Relaxed structures: P63/mmc MoTe2(0001) on Pnnm FeP2(010)

7 cells of MoTe2(0001) on 6 of FeP2(010), with [41-50] along [103]; the film is strained by +4.9% and +0.1% in the plane and −1.5% along its normal. The learned potential PET-MAD placed the film on the substrate, for up to three pairs of terminations. DFT then relaxed up to 6 Å on each side of the interface, with the rest of the substrate held and the rest of the film rigid, and the same atoms of each slab alone.

The interface (48 Fe, 28 Mo, 96 P and 56 Te atoms), relaxed in r2SCAN+rVV10:
228
Lattice="8.1323 4.9182 0 -8.1323 4.9182 0 0 0 61.44" pbc="T T F"
P -5.42 4.105 6.602
P -2.709 4.105 6.602
P 0.001 4.105 6.602
P 2.712 4.105 6.602
P 5.423 4.105 6.602
P 0.001 9.023 6.602
Fe -4.067 2.541 7.436
Fe -1.356 2.541 7.436
Fe 1.354 2.541 7.436
Fe 4.065 2.54 7.436
Fe -1.356 7.459 7.436
Fe 1.354 7.459 7.436
P 0.001 0.899 8.048
P -5.421 5.817 8.048
P -2.71 5.817 8.048
P 0.001 5.817 8.048
P 2.711 5.817 8.048
P 5.422 5.817 8.048
P -4.066 3.309 9.419
P -1.356 3.309 9.419
P 1.355 3.309 9.419
P 4.066 3.309 9.419
P -1.356 8.227 9.419
P 1.355 8.227 9.419
Fe 0.001 0.005 10.135
Fe -5.421 4.923 10.135
Fe -2.71 4.923 10.135
Fe 0.001 4.923 10.135
Fe 2.712 4.923 10.135
Fe 5.422 4.923 10.135
P -1.354 1.607 10.864
P 1.356 1.606 10.864
P -4.065 6.525 10.864
P -1.354 6.525 10.864
P 1.356 6.525 10.864
P 4.067 6.525 10.864
P -5.422 4.078 12.19
P -2.711 4.078 12.19
P 0 4.078 12.19
P 2.711 4.078 12.19
P 5.422 4.078 12.19
P 0 8.996 12.19
Fe -4.066 2.459 12.925
Fe -1.355 2.459 12.925
Fe 1.355 2.459 12.925
Fe 4.066 2.459 12.925
Fe -1.355 7.377 12.925
Fe 1.355 7.377 12.925
P 0 0.84 13.659
P -5.422 5.758 13.659
P -2.711 5.758 13.659
P 0 5.758 13.659
P 2.711 5.758 13.659
P 5.422 5.758 13.659
P -4.066 3.299 15.001
P -1.355 3.299 15.001
P 1.355 3.299 15.001
P 4.066 3.299 15.001
P -1.355 8.217 15.001
P 1.355 8.217 15.001
Fe 0 0 15.735
Fe -5.421 4.918 15.735
Fe -2.711 4.918 15.735
Fe 0 4.918 15.735
Fe 2.711 4.918 15.735
Fe 5.422 4.918 15.735
P -1.355 1.619 16.47
P 1.355 1.619 16.47
P -4.066 6.537 16.47
P -1.355 6.537 16.47
P 1.355 6.537 16.47
P 4.066 6.537 16.47
P -5.422 4.078 17.811
P -2.711 4.078 17.811
P 0 4.078 17.811
P 2.711 4.078 17.811
P 5.422 4.078 17.811
P 0 8.996 17.811
Fe -4.066 2.459 18.546
Fe -1.355 2.459 18.546
Fe 1.355 2.459 18.546
Fe 4.066 2.459 18.546
Fe -1.355 7.377 18.546
Fe 1.355 7.377 18.546
P 0 0.84 19.281
P -5.422 5.758 19.281
P -2.711 5.758 19.281
P 0 5.758 19.281
P 2.711 5.758 19.281
P 5.422 5.758 19.281
P -4.066 3.299 20.622
P -1.355 3.299 20.622
P 1.355 3.299 20.622
P 4.066 3.299 20.622
P -1.355 8.217 20.622
P 1.355 8.217 20.622
Fe 0 0 21.357
Fe -5.421 4.918 21.357
Fe -2.711 4.918 21.357
Fe 0 4.918 21.357
Fe 2.711 4.918 21.357
Fe 5.422 4.918 21.357
P -1.355 1.619 22.091
P 1.355 1.619 22.091
P -4.066 6.537 22.091
P -1.355 6.537 22.091
P 1.355 6.537 22.091
P 4.066 6.537 22.091
P -5.42 4.065 23.423
P -2.71 4.065 23.431
P -0.001 4.062 23.428
P 2.709 4.062 23.428
P 5.418 4.066 23.431
P -0.003 8.986 23.425
Fe 1.354 2.45 24.168
Fe -1.356 2.451 24.167
Fe -4.068 7.368 24.17
Fe -1.359 7.375 24.16
Fe 1.353 7.377 24.151
Fe 4.066 7.37 24.163
P -0.003 0.844 24.893
P -5.42 5.757 24.887
P -2.709 5.762 24.893
P -0.004 5.762 24.883
P 2.704 5.762 24.882
P 5.418 5.763 24.894
P 1.347 8.223 26.232
P -4.065 3.287 26.268
P -1.358 3.282 26.275
P 1.352 3.281 26.276
P 4.063 3.286 26.283
P -1.358 8.22 26.254
Fe 0.002 0.053 26.871
Fe -5.415 4.949 26.859
Fe -2.707 4.963 26.87
Fe -0.006 4.962 26.856
Fe 2.695 4.965 26.852
Fe 5.41 4.976 26.872
P 1.32 6.549 27.7
P 4.018 6.511 27.747
P -1.354 1.605 27.765
P 1.39 1.588 27.759
P -4.056 6.506 27.775
P -1.344 6.56 27.751
Te 3.965 3.48 30.826
Te -5.327 4.81 30.844
Te -0.668 9.059 30.819
Te -2.994 2.038 30.918
Te 0.459 2.771 30.863
Te -1.857 5.489 30.891
Te 1.659 6.211 30.942
Mo -1.036 1.309 32.63
Mo 2.43 2.02 32.577
Mo -2.223 7.631 32.579
Mo 1.257 8.335 32.617
Mo -3.402 4.112 32.661
Mo 0.09 4.814 32.676
Mo 3.613 5.522 32.673
Te -2.977 2.029 34.419
Te 0.507 2.717 34.392
Te 3.976 3.407 34.369
Te -5.36 4.858 34.377
Te -1.867 5.564 34.398
Te 1.645 6.256 34.413
Te -0.694 9.04 34.367
Te -1.037 1.284 37.892
Te 2.448 1.987 37.892
Te -3.361 4.095 37.892
Te 0.125 4.797 37.892
Te 3.61 5.5 37.892
Te -2.199 7.607 37.892
Te 1.286 8.31 37.892
Mo -2.985 2.001 39.663
Mo 0.501 2.704 39.663
Mo 3.986 3.407 39.663
Mo -5.308 4.812 39.663
Mo -1.823 5.514 39.663
Mo 1.662 6.217 39.663
Mo -0.661 9.027 39.663
Te -1.04 1.285 41.433
Te 2.446 1.988 41.433
Te -3.363 4.096 41.433
Te 0.122 4.798 41.433
Te 3.607 5.501 41.433
Te -2.201 7.609 41.433
Te 1.284 8.311 41.433
Te -2.99 2.005 44.886
Te 0.495 2.707 44.886
Te 3.98 3.41 44.886
Te -5.314 4.815 44.886
Te -1.828 5.518 44.886
Te 1.657 6.22 44.886
Te -0.667 9.031 44.886
Mo -1.044 1.287 46.657
Mo 2.442 1.99 46.657
Mo -3.367 4.098 46.657
Mo 0.118 4.8 46.657
Mo 3.603 5.503 46.657
Mo -2.205 7.611 46.657
Mo 1.28 8.313 46.657
Te -2.989 2.005 48.426
Te 0.496 2.708 48.426
Te 3.981 3.41 48.426
Te -5.313 4.816 48.426
Te -1.827 5.518 48.426
Te 1.658 6.221 48.426
Te -0.666 9.031 48.426
Te -1.008 1.246 51.793
Te 2.478 1.949 51.793
Te -3.331 4.056 51.793
Te 0.154 4.759 51.793
Te 3.639 5.462 51.793
Te -2.169 7.57 51.793
Te 1.316 8.272 51.793
Mo -2.958 1.965 53.558
Mo 0.527 2.667 53.558
Mo 4.012 3.37 53.558
Mo -5.282 4.775 53.558
Mo -1.796 5.478 53.558
Mo 1.689 6.18 53.558
Mo -0.635 8.991 53.558
Te -1.011 1.248 55.325
Te 2.474 1.95 55.325
Te -3.334 4.058 55.325
Te 0.151 4.761 55.325
Te 3.636 5.463 55.325
Te -2.173 7.571 55.325
Te 1.313 8.274 55.325

The strained slab of P63/mmc MoTe2(0001) alone (28 Mo and 56 Te atoms), relaxed in r2SCAN+rVV10:
84
Lattice="8.1323 4.9182 0 -8.1323 4.9182 0 0 0 38.4" pbc="T T F"
Te -3.029 2.031 6.995
Te 0.456 2.734 6.995
Te 3.942 3.437 6.995
Te -5.353 4.842 6.995
Te -1.867 5.544 6.995
Te 1.618 6.247 6.995
Te -0.705 9.057 6.995
Mo -1.082 1.312 8.755
Mo 2.403 2.014 8.755
Mo -3.405 4.122 8.755
Mo 0.08 4.825 8.755
Mo 3.565 5.527 8.755
Mo -2.244 7.635 8.755
Mo 1.241 8.338 8.755
Te -3.029 2.031 10.516
Te 0.456 2.734 10.516
Te 3.942 3.436 10.516
Te -5.353 4.842 10.516
Te -1.867 5.544 10.516
Te 1.618 6.247 10.516
Te -0.706 9.057 10.516
Te -1.065 1.268 13.936
Te 2.421 1.971 13.936
Te -3.388 4.079 13.936
Te 0.097 4.781 13.936
Te 3.582 5.484 13.936
Te -2.226 7.592 13.936
Te 1.259 8.294 13.936
Mo -3.012 1.986 15.707
Mo 0.473 2.688 15.707
Mo 3.958 3.391 15.707
Mo -5.336 4.796 15.707
Mo -1.851 5.499 15.707
Mo 1.635 6.201 15.707
Mo -0.689 9.012 15.707
Te -1.067 1.269 17.477
Te 2.418 1.972 17.477
Te -3.391 4.08 17.477
Te 0.094 4.782 17.477
Te 3.58 5.485 17.477
Te -2.229 7.593 17.477
Te 1.256 8.296 17.477
Te -3.018 1.989 20.93
Te 0.468 2.691 20.93
Te 3.953 3.394 20.93
Te -5.341 4.799 20.93
Te -1.856 5.502 20.93
Te 1.629 6.204 20.93
Te -0.694 9.015 20.93
Mo -1.071 1.272 22.701
Mo 2.414 1.974 22.701
Mo -3.395 4.082 22.701
Mo 0.091 4.785 22.701
Mo 3.576 5.487 22.701
Mo -2.233 7.595 22.701
Mo 1.252 8.298 22.701
Te -3.017 1.99 24.47
Te 0.469 2.692 24.47
Te 3.954 3.395 24.47
Te -5.34 4.8 24.47
Te -1.855 5.503 24.47
Te 1.63 6.205 24.47
Te -0.693 9.016 24.47
Te -1.035 1.23 27.837
Te 2.45 1.933 27.837
Te -3.359 4.041 27.837
Te 0.126 4.743 27.837
Te 3.612 5.446 27.837
Te -2.197 7.554 27.837
Te 1.288 8.256 27.837
Mo -2.986 1.949 29.603
Mo 0.499 2.651 29.603
Mo 3.985 3.354 29.603
Mo -5.309 4.759 29.603
Mo -1.824 5.462 29.603
Mo 1.661 6.165 29.603
Mo -0.662 8.975 29.603
Te -1.038 1.232 31.369
Te 2.447 1.935 31.369
Te -3.362 4.042 31.369
Te 0.123 4.745 31.369
Te 3.609 5.448 31.369
Te -2.2 7.555 31.369
Te 1.285 8.258 31.369
